Relaxed structures: P63/mmc Hf(0001) on P63/mmc PtSb(10-10)

8 cells of Hf(0001) on 3 of PtSb(10-10), with [1-100] along [0001]; the film is strained by +0.1% and −2.0% in the plane and +0.3% along its normal. The learned potential PET-MAD placed the film on the substrate, for up to three pairs of terminations. DFT then relaxed up to 6 Å on each side of the interface, with the rest of the substrate held and the rest of the film rigid, and the same atoms of each slab alone.

The interface (Hf40Pt24Sb24), relaxed in r2SCAN+rVV10:
88
Lattice="0 5.5203 0 -12.4799 0 0 0 0 38.4" pbc="T T F"
Sb -8.32 1.378 6.673
Sb -4.16 1.378 6.673
Sb 0 1.378 6.673
Pt -10.406 0.005 7.888
Pt -6.246 0.005 7.888
Pt -2.086 0.005 7.888
Pt -10.402 2.747 7.886
Pt -6.242 2.747 7.886
Pt -2.082 2.747 7.886
Sb -8.321 4.137 8.929
Sb -4.161 4.137 8.929
Sb -0.001 4.137 8.929
Sb -10.4 1.378 10.213
Sb -6.24 1.378 10.213
Sb -2.08 1.378 10.213
Pt -8.32 2.765 11.376
Pt -4.16 2.765 11.376
Pt 0 2.765 11.376
Pt -8.321 5.516 11.373
Pt -4.161 5.516 11.373
Pt -0.001 5.516 11.373
Sb -10.4 4.14 12.562
Sb -6.24 4.14 12.562
Sb -2.08 4.14 12.562
Sb -8.32 1.38 13.763
Sb -4.16 1.38 13.763
Sb 0 1.38 13.763
Pt -6.343 0.005 14.948
Pt -2.059 0.009 14.882
Pt -6.2 2.793 14.932
Pt -10.372 5.462 14.892
Pt -2.082 2.766 15.014
Pt -10.379 2.696 15.143
Sb -12.474 4.17 16.076
Sb -4.171 4.176 16.081
Sb -8.337 4.197 16.32
Sb -6.313 1.439 17.216
Sb -2.111 1.395 17.329
Sb -10.361 1.202 17.465
Pt -4.262 0.077 18.28
Pt -0.072 5.418 18.372
Sb -10.871 3.569 19.303
Sb -2.257 4.308 19.48
Sb -6.394 4.434 19.452
Pt -8.97 5.416 19.544
Pt -7.128 1.856 19.747
Pt -4.266 2.349 19.832
Pt -1.002 1.936 19.899
Hf -4.339 0.155 21.502
Hf -8.951 3.025 21.545
Hf -10.622 0.312 21.615
Hf -7.464 0.207 21.922
Hf -1.217 0.185 21.901
Hf -5.865 2.937 21.941
Hf -12.11 2.985 21.895
Hf -2.735 2.921 21.978
Hf -9.089 1.266 24.182
Hf -10.49 4.023 24.172
Hf -12.134 1.127 24.29
Hf -5.833 1.103 24.269
Hf -2.815 1.086 24.279
Hf -7.501 3.85 24.292
Hf -4.338 3.961 24.296
Hf -1.173 3.887 24.366
Hf -10.572 0.192 26.821
Hf -7.452 0.192 26.821
Hf -4.332 0.192 26.821
Hf -1.212 0.192 26.821
Hf -12.132 2.952 26.821
Hf -9.012 2.952 26.821
Hf -5.892 2.952 26.821
Hf -2.772 2.952 26.821
Hf -12.133 1.153 29.389
Hf -9.013 1.153 29.389
Hf -5.893 1.153 29.389
Hf -2.773 1.153 29.389
Hf -10.573 3.913 29.389
Hf -7.453 3.913 29.389
Hf -4.333 3.913 29.389
Hf -1.213 3.913 29.389
Hf -10.576 0.207 31.822
Hf -7.457 0.207 31.822
Hf -4.337 0.207 31.822
Hf -1.216 0.207 31.822
Hf -12.136 2.967 31.822
Hf -9.017 2.967 31.822
Hf -5.896 2.967 31.822
Hf -2.776 2.967 31.822

The strained slab of P63/mmc Hf(0001) alone (Hf40), relaxed in r2SCAN+rVV10:
40
Lattice="0 5.5203 0 -12.4799 0 0 0 0 23.04" pbc="T T F"
Hf -10.618 0.252 6.568
Hf -7.498 0.253 6.569
Hf -4.378 0.253 6.568
Hf -1.258 0.253 6.569
Hf -12.177 3.014 6.569
Hf -9.058 3.014 6.569
Hf -5.938 3.014 6.568
Hf -2.818 3.013 6.569
Hf -12.177 1.212 8.94
Hf -9.058 1.212 8.94
Hf -5.938 1.212 8.94
Hf -2.818 1.212 8.94
Hf -10.617 3.973 8.941
Hf -7.497 3.972 8.94
Hf -4.378 3.973 8.94
Hf -1.258 3.972 8.94
Hf -10.617 0.236 11.519
Hf -7.497 0.236 11.519
Hf -4.377 0.236 11.519
Hf -1.257 0.236 11.519
Hf -12.177 2.996 11.519
Hf -9.057 2.996 11.519
Hf -5.937 2.996 11.519
Hf -2.817 2.996 11.519
Hf -12.178 1.196 14.087
Hf -9.058 1.196 14.087
Hf -5.938 1.196 14.087
Hf -2.818 1.196 14.087
Hf -10.618 3.956 14.087
Hf -7.498 3.956 14.087
Hf -4.378 3.956 14.087
Hf -1.258 3.956 14.087
Hf -10.621 0.251 16.52
Hf -7.502 0.251 16.52
Hf -4.382 0.251 16.52
Hf -1.262 0.251 16.52
Hf -12.181 3.011 16.52
Hf -9.062 3.011 16.52
Hf -5.942 3.011 16.52
Hf -2.822 3.011 16.52
